Relaxed structures: Mo(110) on Ti-ended Ti2SnC(0001) (211 MAX structure)

The metal film is strained to fit the substrate, and the learned potential PET-MAD placed it. DFT then relaxed the substrate's upper half and the film's two nearest planes, with the rest of the film rigid.

The substrate's slab alone (10 C, 10 Sn and 20 Ti atoms), relaxed in r2SCAN+rVV10:
40
Lattice="4.7342 2.7333 0 -1.5781 8.1998 0 0 0 31.7262" pbc="T T F"
Sn 0.005 1.819 5.5
Sn 1.583 4.552 5.5
Sn 0.005 7.286 5.5
Sn 3.161 7.286 5.5
Sn 1.583 10.019 5.5
Ti 1.578 0.911 7.999
Ti 0 3.644 7.999
Ti 3.156 3.644 7.999
Ti 1.578 6.378 7.999
Ti 3.156 9.111 7.999
C 0 0 9.098
C 1.578 2.733 9.098
C 0 5.467 9.098
C 3.156 5.467 9.098
C 1.578 8.2 9.098
Ti 0 1.822 10.214
Ti 3.156 1.822 10.214
Ti 1.578 4.556 10.214
Ti 0 7.289 10.214
Ti 3.156 7.289 10.214
Sn 1.578 0.911 12.525
Sn 0 3.644 12.525
Sn 3.156 3.644 12.525
Sn 1.578 6.378 12.525
Sn 3.156 9.111 12.525
Ti 0 1.822 14.841
Ti 3.156 1.822 14.841
Ti 1.578 4.555 14.841
Ti 0 7.288 14.841
Ti 3.156 7.288 14.841
C 0 0 15.992
C 1.578 2.733 15.992
C 0 5.466 15.992
C 3.156 5.467 15.992
C 1.578 8.2 15.992
Ti 1.578 0.911 17.037
Ti 0 3.644 17.037
Ti 3.156 3.644 17.037
Ti 1.578 6.378 17.037
Ti 3.156 9.111 17.037

The strained film alone (24 Mo atoms), relaxed in r2SCAN+rVV10:
24
Lattice="4.7342 2.7333 0 -1.5781 8.1998 0 0 0 31.7262" pbc="T T F"
Mo 0.148 1.43 19.481
Mo 2.515 2.796 19.481
Mo 0.411 4.618 19.481
Mo 2.778 5.985 19.481
Mo 0.674 7.807 19.481
Mo 3.041 9.174 19.481
Mo 0.279 3.023 21.574
Mo 2.646 4.39 21.574
Mo 0.542 6.212 21.574
Mo 2.909 7.579 21.574
Mo 0.805 9.401 21.574
Mo 3.172 10.768 21.574
Mo 0.148 1.43 23.779
Mo 2.516 2.796 23.779
Mo 0.411 4.618 23.779
Mo 2.779 5.985 23.779
Mo 0.674 7.807 23.779
Mo 3.042 9.174 23.779
Mo 0.28 3.024 26.002
Mo 2.647 4.391 26.002
Mo 0.543 6.213 26.002
Mo 2.91 7.579 26.002
Mo 0.806 9.402 26.002
Mo 3.173 10.768 26.002
